Relaxed structures: C2/m NbAs2(001) on Pm-3m ZrIr3(110)

4 cells of NbAs2(001) on 3 of ZrIr3(110), with [010] along [1-11]; the film is strained by +3.2% and +0.3% in the plane and −1.0% along its normal. The learned potential PET-MAD placed the film on the substrate, for up to three pairs of terminations. DFT then relaxed up to 6 Å on each side of the interface, with the rest of the substrate held and the rest of the film rigid, and the same atoms of each slab alone.

The interface (32 As, 45 Ir, 16 Nb and 15 Zr atoms), relaxed in r2SCAN+rVV10:
108
Lattice="3.9427 5.5759 0 -7.8855 5.5759 0 0 0 40.32" pbc="T T F"
Zr -3.941 2.788 7.254
Zr 0.002 2.788 7.254
Ir -3.942 5.571 7.335
Ir 0.001 5.571 7.335
Zr -3.941 8.364 7.254
Ir -3.942 11.146 7.335
Ir -1.972 1.395 8.521
Ir -1.971 4.174 8.518
Ir 1.972 4.174 8.518
Ir -5.914 6.971 8.521
Ir -1.972 6.971 8.521
Ir -1.971 9.75 8.518
Ir 0 2.786 9.93
Ir -3.942 8.362 9.93
Ir 0 8.362 9.93
Zr 0 0 9.996
Zr -3.943 5.575 9.996
Zr 0 5.575 9.996
Ir -1.971 1.402 11.36
Ir -1.971 4.171 11.362
Ir 1.972 4.171 11.362
Ir -5.914 6.978 11.36
Ir -1.971 6.978 11.36
Ir -1.971 9.747 11.362
Ir 0 0 12.754
Zr -3.943 2.788 12.754
Zr 0 2.788 12.754
Ir -3.943 5.576 12.754
Ir 0 5.576 12.754
Zr -3.943 8.364 12.754
Ir -1.971 1.394 14.148
Ir -5.914 4.182 14.148
Ir -1.971 4.182 14.148
Ir 1.971 4.182 14.148
Ir -5.914 6.97 14.148
Ir -1.971 6.97 14.148
Zr -3.943 5.587 15.511
Zr -0.002 5.566 15.532
Ir -3.934 8.364 15.544
Ir 0.004 8.357 15.547
Ir -0.007 2.788 15.554
Zr -3.937 11.14 15.555
Ir -1.979 1.402 16.909
Ir -5.876 4.174 16.932
Ir -1.989 4.17 16.935
Ir -5.923 6.993 16.923
Ir 1.962 4.167 16.96
Ir -1.955 6.986 16.951
Zr -0.056 2.812 18.307
Ir -7.819 5.557 18.339
Ir -3.94 5.637 18.316
Zr 0.018 8.331 18.3
Zr -3.916 8.368 18.299
Ir -0.071 5.546 18.413
Ir 1.979 6.686 19.522
Ir -5.742 4.255 19.691
Ir -2.078 4.312 19.707
Ir -6.016 7.011 19.692
Ir 2.109 4.105 19.76
Ir -2.003 6.967 19.771
Nb -4.162 6.185 21.02
Nb 0.034 5.173 21.169
Nb -1.863 2.456 21.505
Nb -3.25 9.298 21.515
As 0.805 2.611 21.62
As -4.135 3.764 21.737
As 2.779 5.445 21.787
As -1.841 6.641 22.196
As -6.155 5.352 23.366
As -4.25 7.969 23.425
As -1.161 4.045 23.502
As 0.724 6.769 23.454
Nb 1.429 4.206 23.891
Nb -0.476 1.397 23.962
Nb -3.518 5.529 23.974
Nb -1.535 8.395 24.011
As 1.18 2.308 25.807
As -3.764 3.665 25.841
As 3.126 5.077 25.794
As -1.825 6.46 25.836
As -1.743 2.254 26.196
As 0.228 5.042 26.196
As -4.7 6.436 26.196
As -2.729 9.224 26.196
Nb -0.053 3.132 28.051
Nb -4.981 4.526 28.051
Nb 1.919 5.92 28.051
Nb -3.01 7.314 28.051
As -2.293 4.716 28.589
As -7.221 6.11 28.589
As -0.321 7.504 28.589
As -5.25 8.898 28.589
As -1.404 1.998 30.17
As 0.568 4.785 30.17
As -4.361 6.179 30.17
As -2.389 8.967 30.17
Nb 1.272 2.192 30.641
Nb -3.656 3.586 30.641
Nb 3.243 4.98 30.641
Nb -1.685 6.374 30.641
As -2.029 4.53 32.689
As -6.957 5.924 32.689
As -0.058 7.318 32.689
As -4.986 8.712 32.689
As 0.525 2.725 33.099
As -4.404 4.119 33.099
As 2.496 5.513 33.099
As -2.432 6.907 33.099

The strained slab of C2/m NbAs2(001) alone (32 As and 16 Nb atoms), relaxed in r2SCAN+rVV10:
48
Lattice="3.9427 5.5759 0 -7.8855 5.5759 0 0 0 25.6" pbc="T T F"
As 0.236 2.933 7.046
As -4.693 4.327 7.046
As 2.207 5.721 7.046
As -2.721 7.115 7.046
Nb -2.561 2.82 7.392
Nb -0.589 5.607 7.392
Nb -5.518 7.001 7.392
Nb -3.547 9.789 7.392
As -1.259 3.99 9.21
As -6.187 5.384 9.21
As 0.713 6.778 9.21
As -4.216 8.172 9.21
Nb -0.49 1.355 9.33
Nb 1.482 4.143 9.33
Nb -3.447 5.537 9.33
Nb -1.476 8.325 9.33
As 1.135 2.297 11.257
As -3.794 3.691 11.257
As 3.106 5.084 11.257
As -1.822 6.479 11.257
As -1.726 2.239 11.659
As 0.245 5.027 11.659
As -4.683 6.421 11.659
As -2.712 9.209 11.659
Nb -0.036 3.117 13.514
Nb -4.964 4.511 13.514
Nb 1.935 5.905 13.514
Nb -2.993 7.299 13.514
As -2.276 4.701 14.052
As -7.204 6.095 14.052
As -0.305 7.489 14.052
As -5.233 8.883 14.052
As -1.387 1.983 15.633
As 0.585 4.771 15.633
As -4.344 6.165 15.633
As -2.372 8.952 15.633
Nb 1.289 2.177 16.104
Nb -3.639 3.571 16.104
Nb 3.26 4.965 16.104
Nb -1.668 6.359 16.104
As -2.012 4.515 18.152
As -6.941 5.909 18.152
As -0.041 7.303 18.152
As -4.969 8.697 18.152
As 0.542 2.71 18.561
As -4.387 4.104 18.561
As 2.513 5.498 18.561
As -2.416 6.892 18.561

The interface (32 As, 45 Ir, 16 Nb and 15 Zr atoms), relaxed in r2SCAN+rVV10:
108
Lattice="3.9427 5.5759 0 -7.8855 5.5759 0 0 0 40.32" pbc="T T F"
Zr -3.941 2.788 7.162
Zr 0.002 2.788 7.162
Ir -3.942 5.571 7.242
Ir 0.001 5.571 7.242
Zr -3.941 8.364 7.162
Ir -3.942 11.146 7.242
Ir -1.972 1.395 8.429
Ir -1.971 4.174 8.425
Ir 1.972 4.174 8.425
Ir -5.914 6.971 8.429
Ir -1.972 6.971 8.429
Ir -1.971 9.75 8.425
Ir 0 2.786 9.837
Ir -3.942 8.362 9.837
Ir 0 8.362 9.837
Zr 0 0 9.904
Zr -3.943 5.575 9.904
Zr 0 5.575 9.904
Ir -1.971 1.402 11.268
Ir -1.971 4.171 11.27
Ir 1.972 4.171 11.27
Ir -5.914 6.978 11.268
Ir -1.971 6.978 11.268
Ir -1.971 9.747 11.27
Ir 0 0 12.662
Zr -3.943 2.788 12.662
Zr 0 2.788 12.662
Ir -3.943 5.576 12.662
Ir 0 5.576 12.662
Zr -3.943 8.364 12.662
Ir -1.971 1.394 14.056
Ir -5.914 4.182 14.056
Ir -1.971 4.182 14.056
Ir 1.971 4.182 14.056
Ir -5.914 6.97 14.056
Ir -1.971 6.97 14.056
Zr 0.001 0.009 15.448
Ir -3.938 2.792 15.427
Zr -3.949 5.581 15.424
Zr 0.006 5.569 15.397
Ir -0.005 2.784 15.482
Ir -3.938 8.363 15.451
Ir -5.924 4.201 16.835
Ir -1.958 4.192 16.842
Ir 1.981 4.197 16.847
Ir -1.969 6.976 16.822
Ir -5.924 7.004 16.862
Ir 1.963 6.957 16.889
Zr -3.942 2.849 18.126
Ir 0.006 5.599 18.149
Ir -3.951 5.557 18.233
Zr -3.89 8.358 18.214
Ir 0 0.007 18.279
Zr -0.031 2.783 18.261
Ir -1.873 6.866 19.531
Ir -5.874 6.968 19.643
Ir -5.971 4.226 19.684
Ir 1.826 6.956 19.706
Ir -2.023 4.241 19.906
Ir 2.737 4.09 20.237
As 0.44 4.724 20.372
As -3.787 5.992 20.649
As -0.031 0.955 20.779
As -0.526 8.254 20.865
Nb -3.641 10.04 22.339
Nb -2.493 3.058 22.377
Nb -0.658 5.898 22.379
Nb -5.491 7.259 22.358
As 0.128 3.277 23.051
As -4.842 4.688 23.075
As 2.027 6.065 23.092
As -2.885 7.489 23.058
As -2.085 4.821 24.418
As -6.999 6.22 24.426
As -5.031 9.005 24.439
As -0.1 7.61 24.455
Nb -1.387 2.248 25.075
Nb 0.577 5.03 25.075
Nb -4.353 6.438 25.079
Nb -2.377 9.211 25.082
As 0.312 3.12 26.94
As -4.617 4.514 26.94
As 2.283 5.908 26.94
As -2.645 7.302 26.94
As -2.607 3.134 27.31
As -0.635 5.922 27.31
As -5.564 7.316 27.31
As -3.592 10.104 27.31
Nb -0.909 4.014 29.157
Nb -5.837 5.408 29.157
Nb 1.062 6.802 29.157
Nb -3.866 8.196 29.157
As -0.195 1.417 29.715
As 1.776 4.205 29.715
As -3.152 5.599 29.715
As -1.181 8.387 29.715
As -2.271 2.887 31.304
As -0.3 5.675 31.304
As -5.228 7.069 31.304
As -3.257 9.856 31.304
Nb 0.413 3.076 31.789
Nb -4.516 4.47 31.789
Nb 2.384 5.864 31.789
Nb -2.544 7.258 31.789
As 0.596 0.847 33.203
As 2.567 3.635 33.203
As -2.361 5.029 33.203
As -0.39 7.817 33.203

The strained slab of C2/m NbAs2(001) alone (32 As and 16 Nb atoms), relaxed in r2SCAN+rVV10:
48
Lattice="3.9427 5.5759 0 -7.8855 5.5759 0 0 0 25.6" pbc="T T F"
As -6.783 6.174 6.512
As -0.619 3.683 6.609
As -2.558 5.134 6.64
As -1.003 8.213 7.008
Nb -2.697 3.117 8.336
Nb -0.667 5.918 8.323
Nb -3.416 10.085 8.319
Nb -5.53 7.156 8.368
As 2.05 6.068 8.774
As -2.856 7.492 8.798
As 0.196 3.174 8.943
As -4.805 4.673 9.016
As -5.007 9.014 10.318
As -2.055 4.801 10.364
As -6.993 6.178 10.382
As -0.083 7.566 10.42
Nb -1.369 2.191 10.933
Nb 0.622 5.007 10.93
Nb -4.331 6.394 10.99
Nb -2.344 9.207 10.967
As 0.33 3.09 12.817
As -4.599 4.484 12.817
As 2.301 5.878 12.817
As -2.628 7.272 12.817
As -2.589 3.104 13.187
As -0.618 5.892 13.187
As -5.546 7.286 13.187
As -3.575 10.074 13.187
Nb -0.891 3.984 15.034
Nb -5.82 5.378 15.034
Nb 1.08 6.772 15.034
Nb -3.848 8.166 15.034
As -0.177 1.387 15.592
As 1.794 4.176 15.592
As -3.134 5.569 15.592
As -1.163 8.357 15.592
As -2.254 2.857 17.181
As -0.282 5.644 17.181
As -5.211 7.038 17.181
As -3.239 9.826 17.181
Nb 0.43 3.046 17.666
Nb -4.498 4.44 17.666
Nb 2.402 5.834 17.666
Nb -2.527 7.228 17.666
As -2.343 4.999 19.08
As -7.272 6.393 19.08
As -0.372 7.787 19.08
As -5.301 9.181 19.08

The interface (32 As, 45 Ir, 16 Nb and 15 Zr atoms), relaxed in r2SCAN+rVV10:
108
Lattice="3.9427 5.5759 0 -7.8855 5.5759 0 0 0 40.32" pbc="T T F"
Ir -1.971 1.425 7.159
Ir -1.968 4.158 7.157
Ir 1.975 4.158 7.157
Ir -5.913 7.001 7.159
Ir -1.971 7.001 7.159
Ir -1.968 9.734 7.157
Zr 0.002 0.005 8.379
Ir -3.939 2.791 8.374
Ir 0.004 2.791 8.374
Zr -3.941 5.58 8.379
Zr 0.001 5.58 8.379
Ir -3.939 8.367 8.374
Ir -5.915 4.195 9.802
Ir -1.972 4.195 9.802
Ir 1.971 4.195 9.802
Ir -5.913 6.957 9.802
Ir -1.97 6.957 9.802
Ir 1.972 6.957 9.802
Zr -3.944 2.791 11.186
Zr -0.001 2.791 11.186
Ir -7.884 5.577 11.195
Ir -3.941 5.577 11.195
Ir 0.002 5.577 11.195
Zr -3.944 8.366 11.186
Ir -1.971 1.394 12.579
Ir -5.914 4.182 12.579
Ir -1.971 4.182 12.579
Ir 1.971 4.182 12.579
Ir -5.914 6.97 12.579
Ir -1.971 6.97 12.579
Zr 0 0 13.973
Ir -3.943 2.788 13.973
Ir 0 2.788 13.973
Zr -3.943 5.576 13.973
Zr 0 5.576 13.973
Ir -3.943 8.364 13.973
Ir -5.911 4.184 15.361
Ir -1.968 4.186 15.36
Ir 1.966 4.179 15.363
Ir -5.913 6.969 15.368
Ir -1.97 6.962 15.364
Ir 1.967 6.962 15.374
Zr -0.01 2.778 16.732
Zr -3.937 8.362 16.73
Zr 0.006 8.353 16.713
Ir -3.939 5.582 16.807
Ir -0.005 5.567 16.815
Ir -3.942 11.143 16.778
Ir -1.984 4.225 18.125
Ir 1.95 4.176 18.139
Ir -5.874 4.177 18.167
Ir 1.959 6.931 18.18
Ir -5.913 6.964 18.184
Ir -1.965 6.964 18.171
Ir -3.949 2.847 19.542
Zr -3.835 11.062 19.466
Ir -0.082 2.725 19.555
Zr -4.024 5.641 19.567
Zr 0.037 5.624 19.559
Ir -3.904 8.38 19.578
As 1.897 3.458 20.566
As -2.002 4.019 20.573
As -1.932 7.583 20.724
As -1.597 1.322 21.001
Nb -3.606 2.724 22.385
Nb -6.724 7.096 22.356
Nb -4.696 9.849 22.505
Nb -1.829 5.612 22.557
As -5.992 4.534 22.894
As -4.088 7.206 23.041
As 0.845 5.757 23.108
As -0.993 3.026 23.235
As -0.256 0.436 24.457
As 1.713 3.169 24.47
As -3.25 4.548 24.492
As -1.23 7.397 24.493
Nb -2.554 1.984 25.12
Nb -5.503 6.168 25.087
Nb -3.492 8.968 25.067
Nb -0.57 4.801 25.154
As -0.833 2.873 26.967
As -5.761 4.267 26.967
As 1.139 5.661 26.967
As -3.79 7.055 26.967
As -3.751 2.887 27.337
As -1.78 5.675 27.337
As -6.708 7.069 27.337
As -4.737 9.857 27.337
Nb -2.054 3.767 29.184
Nb -6.982 5.161 29.184
Nb -0.082 6.555 29.184
Nb -5.011 7.949 29.184
As -1.34 1.17 29.742
As 0.632 3.958 29.742
As -4.297 5.352 29.742
As -2.325 8.14 29.742
As -3.416 2.639 31.331
As -1.445 5.427 31.331
As -6.373 6.821 31.331
As -4.402 9.609 31.331
Nb -0.732 2.829 31.816
Nb -5.66 4.223 31.816
Nb 1.239 5.617 31.816
Nb -3.689 7.011 31.816
As -0.549 0.6 33.23
As 1.423 3.388 33.23
As -3.506 4.782 33.23
As -1.534 7.57 33.23
